Relaxed structures from a DFT study of these cases:
- a 2-atom Re cluster on monolayer WSe2
- a single Re adatom on monolayer WSe2
- a 3-atom Re cluster on monolayer WSe2
- a 4-atom Re cluster on monolayer WSe2
- a 5-atom Re cluster on monolayer WSe2
- a 6-atom Re cluster on monolayer WSe2

They can include metastable forms and reference structures, such as a clean host or a free molecule. Learned potentials proposed many of the starting structures, and made any amorphous part.

A slab (ReSe32W16, net moment 5 μB), relaxed in r2SCAN+rVV10:
49
Lattice="13.1976 0 0 6.5988 11.4295 0 0 0 21.8" pbc="T T F"
Se 1.651 0.953 1.996
Se 4.955 0.951 1.997
Se 8.246 0.951 1.996
Se 11.545 0.951 1.99
Se 3.301 3.816 1.997
Se 6.596 3.808 1.993
Se 9.893 3.806 1.986
Se 13.201 3.811 1.988
Se 4.947 6.666 1.996
Se 8.243 6.665 1.986
Se 11.54 6.663 1.971
Se 14.849 6.693 2.038
Se 6.596 9.522 1.99
Se 9.901 9.526 1.988
Se 13.221 9.514 2.038
Se 16.485 9.518 2.032
W 11.545 2.86 3.648
W 9.897 5.714 3.648
W 13.164 5.722 3.649
W 11.538 8.54 3.649
W 8.249 8.569 3.649
W 3.303 0 3.657
W 6.602 0.012 3.67
W 9.893 0.017 3.663
W 1.652 2.86 3.658
W 4.948 2.857 3.659
W 8.246 2.858 3.658
W 3.312 5.711 3.67
W 6.598 5.712 3.658
W 4.962 8.559 3.663
W 14.857 8.578 3.721
W 19.794 11.428 3.656
Se 1.651 0.953 5.317
Se 4.943 0.96 5.33
Se 8.247 0.963 5.336
Se 11.556 0.97 5.319
Se 3.303 3.8 5.33
Se 6.599 3.81 5.323
Se 9.898 3.814 5.315
Se 13.19 3.81 5.312
Se 4.958 6.66 5.336
Se 8.252 6.664 5.315
Se 11.536 6.66 5.331
Se 6.618 9.523 5.32
Se 9.894 9.518 5.312
Se 14.827 6.604 5.388
Se 13.133 9.539 5.388
Se 16.59 9.578 5.379
Re 14.831 8.563 6.901

A slab (ReSe32W16, net moment 3 μB), relaxed in r2SCAN+rVV10:
49
Lattice="13.1976 0 0 6.5988 11.4295 0 0 0 21.8" pbc="T T F"
Se 1.659 0.935 1.981
Se 4.937 0.933 1.979
Se 8.249 0.964 1.975
Se 11.547 0.968 1.978
Se 3.297 3.788 1.955
Se 6.591 3.797 1.962
Se 13.2 3.804 1.974
Se 9.898 3.852 2.047
Se 4.955 6.671 1.953
Se 14.836 6.67 1.959
Se 6.62 9.515 1.99
Se 9.901 9.492 2.029
Se 13.174 9.511 1.995
Se 16.496 9.533 1.973
Se 11.515 6.647 2.085
Se 8.273 6.652 2.065
W 6.601 0.004 3.639
W 9.898 0.01 3.639
W 13.194 0.004 3.64
W 1.652 2.849 3.639
W 4.946 2.848 3.636
W 8.207 2.868 3.648
W 3.3 5.705 3.604
W 6.556 5.674 3.639
W 14.85 8.572 3.639
W 18.145 8.572 3.635
W 11.585 2.867 3.657
W 13.241 5.68 3.655
W 8.244 8.583 3.7
W 11.553 8.582 3.709
W 9.898 11.415 3.666
W 9.884 5.725 3.757
Se 11.552 0.949 5.308
Se 1.647 0.952 5.311
Se 4.952 0.953 5.31
Se 8.243 0.953 5.304
Se 3.3 3.808 5.289
Se 6.572 3.796 5.325
Se 13.223 3.796 5.331
Se 4.903 6.658 5.286
Se 14.905 6.66 5.293
Se 16.498 9.529 5.299
Se 6.564 9.557 5.319
Se 13.235 9.563 5.322
Se 9.895 3.706 5.412
Se 9.896 9.526 5.365
Se 7.949 6.759 5.496
Se 11.882 6.777 5.536
Re 9.915 5.881 6.432

A slab (ReSe32W16, net moment 5 μB), relaxed in r2SCAN+rVV10:
49
Lattice="13.1976 0 0 6.5988 11.4295 0 0 0 21.8" pbc="T T F"
Se 1.645 0.951 1.984
Se 4.952 0.956 1.985
Se 8.249 0.959 1.994
Se 11.546 0.952 1.99
Se 3.292 3.806 1.973
Se 6.599 3.834 2.039
Se 9.894 3.809 1.995
Se 13.193 3.807 1.984
Se 4.971 6.655 2.039
Se 8.236 6.66 2.034
Se 11.543 6.663 1.989
Se 14.852 6.668 1.986
Se 6.596 9.522 1.992
Se 9.893 9.522 1.988
Se 13.2 9.526 1.993
Se 16.503 9.522 1.994
W 3.298 0.003 3.646
W 1.649 2.857 3.65
W 13.199 5.712 3.647
W 6.601 0.005 3.656
W 9.898 0 3.657
W 13.196 0.001 3.655
W 4.917 2.863 3.653
W 8.261 2.854 3.671
W 11.547 2.856 3.656
W 3.289 5.684 3.654
W 6.609 5.72 3.723
W 9.912 5.703 3.666
W 8.243 8.591 3.664
W 11.546 8.571 3.653
W 14.853 8.571 3.656
W 18.152 8.585 3.669
Se 4.939 0.949 5.315
Se 8.252 0.942 5.329
Se 1.649 0.954 5.314
Se 11.549 0.953 5.321
Se 3.287 3.803 5.334
Se 9.908 3.802 5.338
Se 13.199 3.809 5.315
Se 11.568 6.668 5.32
Se 14.84 6.661 5.316
Se 6.596 9.537 5.337
Se 9.908 9.542 5.319
Se 13.198 9.525 5.315
Se 16.491 9.532 5.328
Se 6.577 3.742 5.39
Se 4.884 6.681 5.392
Se 8.342 6.723 5.386
Re 6.58 5.705 6.898

A slab (ReSe32W16, net moment 1 μB), relaxed in r2SCAN+rVV10:
49
Lattice="13.1976 0 0 6.5988 11.4295 0 0 0 21.8" pbc="T T F"
Se 6.599 3.543 1.65
Se 13.198 3.741 1.945
Se 1.605 0.858 2.028
Se 4.911 0.941 1.982
Se 8.287 0.941 1.982
Se 11.592 0.858 2.028
Se 3.248 3.81 1.956
Se 9.949 3.811 1.956
Se 4.822 6.725 1.962
Se 8.375 6.725 1.962
Se 11.566 6.693 1.959
Se 14.829 6.693 1.959
Se 9.892 9.527 2.018
Se 16.504 9.527 2.018
Se 13.197 9.55 1.967
Se 6.599 9.345 2.246
W 6.598 5.515 3.178
W 6.599 0.027 3.629
W 1.639 2.81 3.637
W 11.559 2.81 3.636
W 4.96 2.922 3.565
W 8.237 2.922 3.565
W 13.197 5.682 3.578
W 3.302 -0.001 3.684
W 9.896 -0.001 3.684
W 9.979 5.716 3.662
W 16.416 5.716 3.663
W 11.575 8.612 3.659
W 14.82 8.613 3.659
W 6.598 11.352 3.746
W 8.474 8.54 3.861
W 17.921 8.539 3.861
Re 6.599 6.773 5.072
Se 6.599 4.034 5.218
Se 4.976 1.049 5.276
Se 8.221 1.049 5.276
Se 3.289 3.791 5.275
Se 9.908 3.791 5.274
Se 13.198 3.789 5.281
Se 11.674 6.662 5.276
Se 14.721 6.662 5.276
Se 13.198 9.579 5.322
Se 1.655 0.941 5.359
Se 11.543 0.941 5.359
Se 10.055 9.632 5.43
Se 16.34 9.632 5.429
Se 6.598 9.402 5.479
Se 4.328 6.809 5.746
Se 8.87 6.809 5.746

A slab (ReSe32W16, net moment 3 μB), relaxed in PBEsol:
49
Lattice="13.0828 0 0 6.5414 11.33 0 0 0 21.6103" pbc="T T F"
Se 1.645 0.928 1.942
Se 4.894 0.926 1.94
Se 8.178 0.956 1.936
Se 11.446 0.959 1.938
Se 3.268 3.754 1.917
Se 6.535 3.767 1.922
Se 13.085 3.773 1.932
Se 4.913 6.613 1.914
Se 14.706 6.613 1.919
Se 16.352 9.45 1.934
Se 9.812 3.819 2.002
Se 8.205 6.593 2.02
Se 11.413 6.588 2.037
Se 6.564 9.431 1.951
Se 9.815 9.408 1.987
Se 13.058 9.427 1.955
W 6.544 0.004 3.607
W 9.812 0.01 3.608
W 13.079 0.004 3.608
W 1.635 2.825 3.608
W 4.905 2.825 3.605
W 8.136 2.844 3.617
W 11.484 2.843 3.624
W 6.503 5.627 3.609
W 13.122 5.633 3.622
W 3.271 5.655 3.572
W 4.906 8.496 3.604
W 14.719 8.496 3.607
W 9.811 11.315 3.633
W 9.799 5.672 3.722
W 8.172 8.505 3.666
W 11.453 8.503 3.674
Se 1.632 0.944 5.287
Se 4.909 0.945 5.286
Se 8.171 0.943 5.281
Se 11.452 0.94 5.284
Se 3.271 3.776 5.265
Se 6.519 3.766 5.303
Se 13.104 3.766 5.308
Se 4.86 6.6 5.264
Se 14.774 6.603 5.271
Se 9.81 9.439 5.34
Se 16.355 9.445 5.276
Se 6.507 9.473 5.296
Se 13.12 9.478 5.299
Se 9.809 3.663 5.386
Se 7.865 6.709 5.481
Se 11.789 6.724 5.515
Re 9.828 5.82 6.384

A slab (ReSe32W16, net moment 3 μB), relaxed in rev-vdW-DF2:
49
Lattice="13.2181 0 0 6.609 11.4472 0 0 0 21.8338" pbc="T T F"
Se 3.301 3.794 1.944
Se 6.601 3.807 1.949
Se 4.964 6.682 1.942
Se 14.857 6.681 1.949
Se 1.662 0.938 1.97
Se 4.944 0.935 1.968
Se 8.262 0.965 1.963
Se 11.565 0.969 1.966
Se 13.221 3.814 1.963
Se 9.914 3.851 2.026
Se 8.286 6.663 2.049
Se 6.631 9.529 1.98
Se 9.917 9.504 2.02
Se 13.194 9.523 1.985
Se 16.521 9.547 1.963
Se 11.531 6.656 2.073
W 6.611 0.004 3.643
W 9.914 0.01 3.644
W 13.215 0.004 3.645
W 1.653 2.854 3.645
W 4.954 2.853 3.64
W 3.305 5.713 3.608
W 6.57 5.686 3.646
W 4.956 8.585 3.641
W 14.873 8.585 3.646
W 8.22 2.873 3.651
W 11.602 2.872 3.661
W 13.259 5.693 3.665
W 8.255 8.593 3.706
W 11.573 8.591 3.717
W 9.913 11.433 3.671
W 9.895 5.723 3.753
Se 11.571 0.95 5.329
Se 1.649 0.953 5.333
Se 4.959 0.955 5.33
Se 8.255 0.954 5.324
Se 3.306 3.814 5.31
Se 6.585 3.804 5.346
Se 4.909 6.668 5.308
Se 14.932 6.671 5.317
Se 16.525 9.544 5.321
Se 6.574 9.574 5.342
Se 13.257 9.581 5.345
Se 9.91 3.701 5.434
Se 13.24 3.803 5.353
Se 9.911 9.538 5.387
Se 7.948 6.779 5.532
Se 11.919 6.8 5.579
Re 9.935 5.886 6.428

A slab (Re2Se32W16, net moment 2 μB), relaxed in r2SCAN+rVV10:
50
Lattice="13.1976 0 0 6.5988 11.4295 0 0 0 21.8" pbc="T T F"
Se 4.947 0.946 1.994
Se 8.251 0.946 1.994
Se 1.649 0.955 1.998
Se 11.55 0.955 1.999
Se 3.284 3.81 1.986
Se 6.599 3.806 2.016
Se 9.915 3.81 1.987
Se 13.197 3.81 2.002
Se 4.944 6.669 2.01
Se 8.254 6.671 2.009
Se 11.55 6.662 2.003
Se 14.845 6.663 2.004
Se 6.6 9.524 1.999
Se 9.901 9.524 1.998
Se 13.198 9.522 2.004
Se 16.496 9.523 1.998
W 4.915 2.858 3.649
W 8.282 2.857 3.649
W 0 0.002 3.662
W 6.599 0.004 3.662
W 9.9 -0.001 3.661
W 1.648 2.856 3.667
W 11.547 2.856 3.668
W 3.291 5.695 3.662
W 6.6 5.718 3.667
W 9.904 5.696 3.662
W 13.196 5.712 3.67
W 8.249 8.582 3.666
W 11.544 8.57 3.665
W 14.85 8.571 3.666
W 18.145 8.582 3.665
W 9.895 11.428 3.66
Se 11.548 0.949 5.329
Se 1.65 0.95 5.328
Se 4.946 0.956 5.323
Se 8.252 0.955 5.324
Se 3.297 3.804 5.34
Se 6.601 3.806 5.324
Se 9.9 3.806 5.341
Se 13.198 3.807 5.332
Se 4.948 6.689 5.338
Se 8.25 6.69 5.341
Se 11.548 6.665 5.329
Se 14.847 6.666 5.329
Se 6.599 9.528 5.337
Se 9.903 9.531 5.332
Se 13.197 9.526 5.326
Se 16.493 9.531 5.332
Re 6.597 6.538 7.5
Re 6.626 4.462 7.689

A slab (Re2Se32W16), relaxed in r2SCAN+rVV10:
50
Lattice="13.1976 0 0 6.5988 11.4295 0 0 0 21.8" pbc="T T F"
Se 1.65 0.952 2.01
Se 4.949 0.954 2.002
Se 8.25 0.962 2.008
Se 11.548 0.952 2.004
Se 3.3 3.806 2.007
Se 6.595 3.811 1.997
Se 9.903 3.811 1.997
Se 13.196 3.806 2.008
Se 4.95 6.661 1.99
Se 8.249 6.666 1.996
Se 11.549 6.66 1.991
Se 14.847 6.656 1.999
Se 6.604 9.529 1.992
Se 9.895 9.528 1.992
Se 13.196 9.525 2
Se 16.5 9.527 2
W 4.965 8.559 3.647
W 11.531 8.559 3.648
W 14.848 8.56 3.645
W 6.599 0.011 3.669
W 9.894 0.009 3.67
W 1.649 2.857 3.673
W 4.951 2.855 3.669
W 8.247 2.878 3.66
W 11.544 2.854 3.671
W 3.303 5.713 3.667
W 6.596 5.715 3.659
W 9.9 5.715 3.662
W 13.194 5.714 3.667
W 8.249 8.573 3.659
W 9.903 11.424 3.668
W 19.791 11.424 3.669
Se 1.651 0.947 5.33
Se 4.951 0.953 5.341
Se 11.546 0.952 5.341
Se 3.303 3.808 5.334
Se 6.596 3.82 5.332
Se 9.898 3.819 5.332
Se 13.195 3.808 5.334
Se 4.954 6.668 5.329
Se 8.248 6.669 5.322
Se 11.544 6.669 5.329
Se 14.849 6.661 5.339
Se 6.602 9.516 5.326
Se 9.898 9.517 5.327
Se 13.202 9.528 5.321
Se 16.497 9.524 5.317
Se 8.243 0.978 5.353
Re 14.853 9.605 7.319
Re 8.234 0.218 7.768

A slab (Re2Se32W16, net moment 2 μB), relaxed in r2SCAN+rVV10:
50
Lattice="13.1976 0 0 6.5988 11.4295 0 0 0 21.8" pbc="T T F"
Se 1.649 0.953 1.999
Se 4.942 0.954 1.994
Se 8.252 0.952 2.012
Se 11.55 0.955 2.006
Se 3.299 3.811 2.005
Se 6.595 3.815 1.995
Se 9.903 3.819 1.983
Se 13.195 3.81 2
Se 4.949 6.669 2.001
Se 8.248 6.668 1.999
Se 11.546 6.666 1.998
Se 14.846 6.668 2
Se 6.596 9.524 2.002
Se 9.895 9.524 1.998
Se 13.192 9.515 1.98
Se 16.497 9.523 2.007
W 13.183 11.401 3.647
W 3.298 -0.001 3.663
W 4.953 2.855 3.665
W 8.265 2.884 3.65
W 11.534 2.871 3.66
W 14.844 2.855 3.666
W 6.598 5.717 3.664
W 9.897 5.713 3.664
W 13.195 5.715 3.663
W 16.497 5.719 3.667
W 4.955 8.568 3.67
W 8.25 8.571 3.664
W 11.549 8.574 3.661
W 14.827 8.576 3.658
W 6.605 11.427 3.667
W 16.505 11.427 3.671
Se 4.954 0.946 5.325
Se 11.567 0.949 5.346
Se 1.655 0.953 5.333
Se 8.245 0.951 5.326
Se 3.3 3.809 5.327
Se 6.606 3.809 5.327
Se 9.896 3.814 5.341
Se 13.193 3.813 5.328
Se 4.951 6.661 5.335
Se 8.25 6.667 5.33
Se 11.546 6.67 5.327
Se 14.841 6.67 5.328
Se 6.603 9.524 5.339
Se 9.901 9.523 5.328
Se 13.193 9.526 5.34
Se 16.506 9.513 5.344
Re 17.184 11.003 7.528
Re 8.784 0.612 7.689

A slab (Re2Se32W16, net moment 2 μB), relaxed in r2SCAN+rVV10:
50
Lattice="13.1976 0 0 6.5988 11.4295 0 0 0 21.8" pbc="T T F"
Se 1.651 0.955 1.998
Se 4.95 0.953 1.999
Se 8.25 0.955 2
Se 11.549 0.953 1.998
Se 3.3 3.811 2.002
Se 6.599 3.808 2.006
Se 9.904 3.801 1.982
Se 13.2 3.81 1.998
Se 4.947 6.668 2.006
Se 8.246 6.665 2.012
Se 11.555 6.668 1.994
Se 14.849 6.667 2
Se 6.594 9.534 1.981
Se 9.903 9.53 1.994
Se 13.199 9.525 2.006
Se 16.499 9.525 2
W 9.913 5.687 3.649
W 8.231 8.6 3.648
W 3.3 0.002 3.663
W 6.599 0.004 3.667
W 9.9 0.001 3.664
W 1.648 2.856 3.665
W 4.943 2.853 3.667
W 8.268 2.862 3.66
W 11.547 2.859 3.662
W 6.591 5.71 3.67
W 13.2 5.714 3.664
W 16.491 5.712 3.669
W 4.963 8.586 3.658
W 11.543 8.569 3.665
W 14.851 8.57 3.667
W 6.6 11.428 3.662
Se 4.946 0.947 5.334
Se 1.648 0.951 5.329
Se 8.254 0.955 5.329
Se 11.551 0.954 5.327
Se 3.296 3.808 5.339
Se 6.587 3.795 5.344
Se 9.903 3.81 5.341
Se 13.196 3.808 5.329
Se 4.933 6.664 5.346
Se 8.25 6.669 5.326
Se 11.544 6.661 5.327
Se 14.842 6.668 5.335
Se 6.601 9.528 5.34
Se 9.89 9.524 5.326
Se 13.197 9.524 5.328
Se 16.503 9.528 5.328
Re 5.903 5.306 7.526
Re 7.694 6.359 7.69

A slab (Re2Se32W16, net moment 2 μB), relaxed in r2SCAN+rVV10:
50
Lattice="13.1976 0 0 6.5988 11.4295 0 0 0 21.8" pbc="T T F"
Se 4.956 0.95 1.98
Se 8.249 0.949 1.992
Se 11.542 0.949 1.98
Se 1.65 0.971 2.032
Se 3.283 3.8 2.033
Se 6.595 3.81 1.992
Se 9.901 3.81 1.991
Se 13.214 3.8 2.032
Se 4.947 6.664 1.992
Se 8.248 6.667 1.998
Se 11.549 6.665 1.99
Se 14.848 6.674 1.98
Se 6.601 9.527 1.991
Se 9.896 9.527 1.99
Se 13.201 9.526 1.991
Se 16.494 9.526 1.992
W 3.331 0.01 3.655
W 6.595 0.002 3.66
W 9.902 0.002 3.66
W 13.166 0.011 3.656
W 4.955 2.825 3.657
W 11.541 2.825 3.656
W 1.649 2.857 3.712
W 8.248 2.855 3.651
W 6.594 5.712 3.659
W 9.903 5.712 3.658
W 13.222 5.737 3.655
W 16.472 5.736 3.657
W 8.249 8.578 3.658
W 11.55 8.573 3.65
W 14.847 8.568 3.66
W 18.145 8.573 3.651
Se 4.952 0.95 5.343
Se 8.248 0.953 5.32
Se 11.545 0.951 5.343
Se 6.606 3.803 5.318
Se 9.891 3.803 5.318
Se 4.947 6.677 5.318
Se 8.249 6.667 5.319
Se 11.551 6.677 5.317
Se 14.847 6.671 5.343
Se 6.589 9.522 5.318
Se 9.908 9.522 5.317
Se 13.197 9.524 5.32
Se 16.497 9.524 5.32
Se 1.651 0.879 5.392
Se 3.36 3.845 5.394
Se 13.134 3.847 5.391
Re 14.839 2.854 6.837
Re 14.806 2.84 8.987

A slab (Re2Se32W16, net moment 2 μB), relaxed in r2SCAN+rVV10:
50
Lattice="13.1976 0 0 6.5988 11.4295 0 0 0 21.8" pbc="T T F"
Se 4.967 0.963 1.884
Se 8.268 0.957 1.922
Se 3.212 3.82 1.869
Se 6.612 3.825 1.922
Se 13.168 3.784 1.949
Se 4.948 6.666 1.926
Se 11.511 6.654 1.949
Se 14.818 6.65 1.916
Se 13.163 9.444 1.869
Se 6.598 9.524 1.944
Se 16.495 9.524 1.926
Se 1.707 0.919 2.023
Se 11.561 0.937 1.959
Se 9.886 3.803 1.975
Se 8.242 6.686 1.959
Se 9.898 9.591 2.023
W 4.898 2.906 3.526
W 13.214 11.361 3.526
W 8.224 2.844 3.62
W 11.537 2.839 3.631
W 14.843 2.875 3.622
W 6.586 5.71 3.602
W 9.877 5.715 3.631
W 13.176 5.702 3.598
W 16.478 5.71 3.573
W 8.211 8.59 3.627
W 11.561 8.559 3.622
W 14.834 8.558 3.573
W 18.14 8.569 3.601
W 6.595 11.388 3.627
W 16.487 11.421 3.601
W 3.461 0.093 3.681
Se 3.286 3.823 5.249
Se 14.837 6.661 5.247
Se 13.203 9.506 5.25
Se 8.2 0.941 5.302
Se 11.533 0.929 5.288
Se 6.564 3.773 5.303
Se 9.878 3.798 5.287
Se 13.18 3.817 5.283
Se 11.546 6.649 5.282
Se 4.923 6.659 5.254
Se 8.221 6.666 5.288
Se 6.576 9.511 5.306
Se 16.477 9.506 5.254
Se 1.641 0.992 5.359
Re 5.48 1.259 5.404
Se 9.928 9.498 5.359
Re 3.704 0.233 6.462
Se 5.342 1.178 7.92

A slab (Re2Se32W16, net moment 2 μB), relaxed in PBEsol:
50
Lattice="13.0828 0 0 6.5414 11.33 0 0 0 21.6103" pbc="T T F"
Se 9.819 3.769 1.942
Se 6.538 9.451 1.942
Se 1.637 0.948 1.958
Se 4.906 0.946 1.959
Se 8.179 0.947 1.958
Se 11.45 0.945 1.957
Se 3.274 3.778 1.962
Se 6.54 3.775 1.964
Se 13.086 3.776 1.958
Se 4.905 6.609 1.964
Se 8.172 6.607 1.974
Se 11.451 6.608 1.955
Se 14.72 6.608 1.958
Se 9.813 9.445 1.955
Se 13.082 9.442 1.964
Se 16.356 9.442 1.957
W 0.002 0 3.63
W 3.27 0.002 3.631
W 6.541 0.005 3.633
W 9.815 0.001 3.63
W 1.635 2.832 3.633
W 4.903 2.829 3.638
W 8.195 2.837 3.624
W 11.448 2.834 3.63
W 9.824 5.637 3.62
W 6.533 5.66 3.639
W 13.085 5.663 3.631
W 16.348 5.664 3.637
W 4.92 8.512 3.624
W 8.159 8.522 3.62
W 11.442 8.494 3.633
W 14.722 8.495 3.633
Se 1.633 0.944 5.305
Se 4.904 0.938 5.31
Se 8.183 0.947 5.302
Se 11.45 0.946 5.302
Se 3.271 3.777 5.318
Se 6.529 3.762 5.329
Se 9.817 3.774 5.318
Se 13.082 3.775 5.305
Se 4.887 6.606 5.327
Se 8.178 6.609 5.305
Se 11.444 6.603 5.302
Se 14.712 6.611 5.309
Se 6.542 9.448 5.319
Se 9.805 9.442 5.302
Se 13.083 9.442 5.302
Se 16.359 9.445 5.302
Re 5.802 5.243 7.434
Re 7.584 6.266 7.66

A slab (Re2Se32W16, net moment 2 μB), relaxed in rev-vdW-DF2:
50
Lattice="13.2181 0 0 6.609 11.4472 0 0 0 21.8338" pbc="T T F"
Se 1.654 0.956 1.986
Se 4.957 0.957 1.989
Se 8.262 0.955 1.987
Se 11.567 0.955 1.986
Se 3.307 3.817 1.992
Se 6.608 3.815 1.993
Se 9.92 3.808 1.972
Se 13.221 3.816 1.986
Se 4.956 6.676 1.994
Se 8.257 6.675 2.005
Se 11.571 6.678 1.985
Se 14.873 6.677 1.989
Se 6.605 9.548 1.972
Se 9.916 9.544 1.985
Se 13.218 9.539 1.995
Se 16.524 9.539 1.987
W 0.001 0 3.667
W 3.305 0.003 3.669
W 6.609 0.005 3.672
W 9.915 0.001 3.668
W 4.954 2.858 3.676
W 8.279 2.866 3.661
W 11.567 2.863 3.667
W 14.868 2.86 3.669
W 6.599 5.718 3.679
W 9.929 5.695 3.658
W 13.22 5.722 3.669
W 16.518 5.723 3.676
W 4.969 8.598 3.661
W 8.244 8.613 3.658
W 11.561 8.582 3.672
W 14.875 8.583 3.672
Se 8.267 0.958 5.349
Se 11.569 0.955 5.348
Se 8.263 6.678 5.345
Se 11.563 6.671 5.349
Se 9.907 9.54 5.349
Se 13.218 9.54 5.349
Se 16.529 9.542 5.349
Se 4.955 0.949 5.357
Se 1.65 0.954 5.351
Se 3.3 3.813 5.361
Se 6.598 3.802 5.372
Se 9.919 3.811 5.362
Se 13.217 3.814 5.351
Se 4.94 6.675 5.372
Se 14.865 6.678 5.357
Se 6.608 9.547 5.362
Re 5.912 5.321 7.586
Re 7.701 6.353 7.755

A slab (Re2Se32W16, net moment 2 μB), relaxed in PBEsol:
50
Lattice="13.0828 0 0 6.5414 11.33 0 0 0 21.6103" pbc="T T F"
Se 4.913 0.94 1.939
Se 11.441 0.94 1.939
Se 14.718 6.617 1.939
Se 9.81 9.444 1.95
Se 8.177 0.94 1.952
Se 1.636 0.964 1.996
Se 3.253 3.767 1.996
Se 6.538 3.777 1.95
Se 9.815 3.777 1.95
Se 13.1 3.767 1.996
Se 4.905 6.606 1.95
Se 8.177 6.609 1.958
Se 11.449 6.606 1.95
Se 6.543 9.444 1.95
Se 13.087 9.444 1.952
Se 16.35 9.444 1.952
W 3.303 0.009 3.625
W 6.536 0.003 3.629
W 9.817 0.003 3.629
W 13.051 0.009 3.625
W 4.914 2.8 3.625
W 8.177 2.83 3.618
W 11.44 2.8 3.625
W 6.536 5.662 3.625
W 9.818 5.662 3.625
W 13.107 5.688 3.625
W 16.33 5.688 3.625
W 8.177 8.504 3.625
W 11.45 8.499 3.617
W 14.718 8.492 3.629
W 17.987 8.499 3.618
W 1.635 2.832 3.686
Se 4.907 0.944 5.321
Se 8.177 0.945 5.296
Se 11.447 0.944 5.321
Se 6.55 3.769 5.294
Se 9.803 3.769 5.294
Se 4.904 6.621 5.294
Se 8.177 6.609 5.293
Se 11.449 6.621 5.294
Se 14.718 6.61 5.321
Se 6.531 9.438 5.294
Se 9.823 9.438 5.294
Se 13.082 9.441 5.296
Se 16.354 9.441 5.296
Se 1.636 0.863 5.367
Se 3.34 3.817 5.367
Se 13.012 3.818 5.368
Re 1.635 2.832 6.822
Re 1.639 2.835 8.951

A slab (Re2Se32W16, net moment 2 μB), relaxed in rev-vdW-DF2:
50
Lattice="13.2181 0 0 6.609 11.4472 0 0 0 21.8338" pbc="T T F"
Se 11.559 0.95 1.968
Se 1.652 0.972 2.023
Se 4.963 0.95 1.968
Se 8.261 0.95 1.981
Se 3.289 3.807 2.023
Se 6.606 3.816 1.98
Se 9.916 3.816 1.98
Se 13.234 3.807 2.023
Se 4.955 6.675 1.98
Se 8.261 6.677 1.988
Se 11.567 6.675 1.98
Se 14.87 6.685 1.968
Se 6.611 9.542 1.98
Se 9.912 9.542 1.98
Se 13.221 9.541 1.981
Se 16.52 9.541 1.981
W 3.337 0.009 3.662
W 6.605 0.002 3.666
W 9.918 0.002 3.666
W 13.186 0.009 3.662
W 4.965 2.829 3.662
W 11.558 2.829 3.662
W 1.652 2.862 3.72
W 8.261 2.859 3.656
W 6.603 5.72 3.664
W 9.919 5.72 3.664
W 13.242 5.747 3.662
W 16.498 5.747 3.662
W 8.261 8.592 3.664
W 11.568 8.586 3.656
W 14.87 8.581 3.666
W 18.173 8.587 3.656
Se 8.261 0.954 5.343
Se 6.617 3.808 5.34
Se 9.906 3.808 5.34
Se 4.954 6.688 5.34
Se 8.261 6.678 5.34
Se 11.568 6.688 5.34
Se 6.599 9.536 5.34
Se 9.924 9.536 5.34
Se 13.217 9.539 5.343
Se 16.523 9.539 5.343
Se 1.652 0.876 5.411
Se 4.959 0.953 5.366
Se 11.563 0.952 5.366
Se 3.372 3.855 5.411
Se 13.15 3.855 5.411
Se 14.87 6.68 5.366
Re 1.653 2.862 6.894
Re 1.661 2.867 9.032

A slab (Re3Se32W16, net moment 5 μB), relaxed in r2SCAN+rVV10:
51
Lattice="13.1976 0 0 6.5988 11.4295 0 0 0 21.8" pbc="T T F"
Se 11.549 0.949 1.998
Se 1.648 0.951 1.992
Se 4.951 0.952 1.995
Se 8.248 0.952 1.999
Se 3.3 3.812 1.995
Se 6.595 3.808 1.985
Se 9.903 3.805 2.01
Se 13.204 3.804 1.984
Se 4.948 6.668 1.999
Se 8.246 6.673 2.009
Se 11.545 6.665 2.024
Se 14.85 6.668 1.995
Se 6.597 9.527 1.998
Se 9.897 9.532 1.984
Se 13.199 9.527 1.995
Se 16.498 9.525 2.01
W 0.002 0.001 3.663
W 3.297 0.003 3.658
W 9.899 0.006 3.67
W 1.651 2.854 3.658
W 4.95 2.858 3.659
W 8.229 2.857 3.659
W 11.575 2.85 3.661
W 6.588 5.698 3.659
W 9.879 5.705 3.669
W 13.222 5.69 3.657
W 16.495 5.717 3.663
W 4.955 8.57 3.671
W 8.256 8.598 3.661
W 11.539 8.605 3.657
W 14.841 8.569 3.668
W 13.198 11.427 3.663
Se 1.654 0.955 5.329
Se 4.946 0.955 5.324
Se 8.244 0.954 5.333
Se 11.553 0.953 5.336
Se 3.299 3.806 5.324
Se 6.587 3.803 5.34
Se 9.899 3.774 5.338
Se 13.212 3.801 5.34
Se 4.948 6.663 5.333
Se 8.216 6.685 5.339
Se 11.567 6.679 5.322
Se 14.85 6.663 5.334
Se 6.602 9.529 5.336
Se 9.898 9.541 5.34
Se 13.196 9.529 5.334
Se 16.497 9.524 5.331
Re 10.985 6.358 7.742
Re 9.893 4.364 7.761
Re 8.709 6.369 7.763

A slab (Re3Se32W16, net moment 1 μB), relaxed in r2SCAN+rVV10:
51
Lattice="13.1976 0 0 6.5988 11.4295 0 0 0 21.8" pbc="T T F"
Se 4.96 0.945 2.003
Se 1.656 0.955 1.996
Se 8.236 0.951 1.988
Se 11.551 0.952 1.978
Se 3.299 3.824 2.004
Se 6.596 3.809 1.993
Se 9.888 3.804 1.985
Se 13.199 3.816 1.987
Se 4.94 6.659 1.991
Se 8.238 6.662 1.986
Se 11.531 6.658 1.964
Se 14.842 6.687 2.029
Se 6.6 9.527 1.978
Se 9.906 9.522 1.989
Se 13.215 9.51 2.032
Se 16.468 9.507 2.045
W 11.545 2.857 3.643
W 13.152 5.733 3.641
W 11.544 8.522 3.643
W 8.247 8.57 3.645
W 6.624 0.007 3.676
W 9.892 0.034 3.654
W 4.952 2.859 3.659
W 8.244 2.852 3.659
W 14.847 2.864 3.659
W 3.314 5.733 3.676
W 6.592 5.714 3.661
W 9.893 5.712 3.65
W 4.976 8.553 3.655
W 14.828 8.558 3.716
W 6.597 11.428 3.651
W 9.905 11.426 3.66
Se 1.649 0.952 5.317
Se 4.948 0.961 5.324
Se 8.26 0.959 5.347
Se 11.556 0.969 5.318
Se 3.306 3.804 5.324
Se 6.6 3.811 5.325
Se 9.896 3.809 5.313
Se 13.184 3.816 5.307
Se 4.959 6.674 5.347
Se 8.247 6.666 5.314
Se 11.529 6.655 5.338
Se 6.618 9.523 5.319
Se 9.899 9.509 5.308
Se 14.834 6.576 5.417
Se 13.122 9.559 5.413
Se 16.639 9.612 5.377
Re 14.946 8.627 6.777
Re 16.739 9.741 8.072
Re 15.097 8.738 9.063
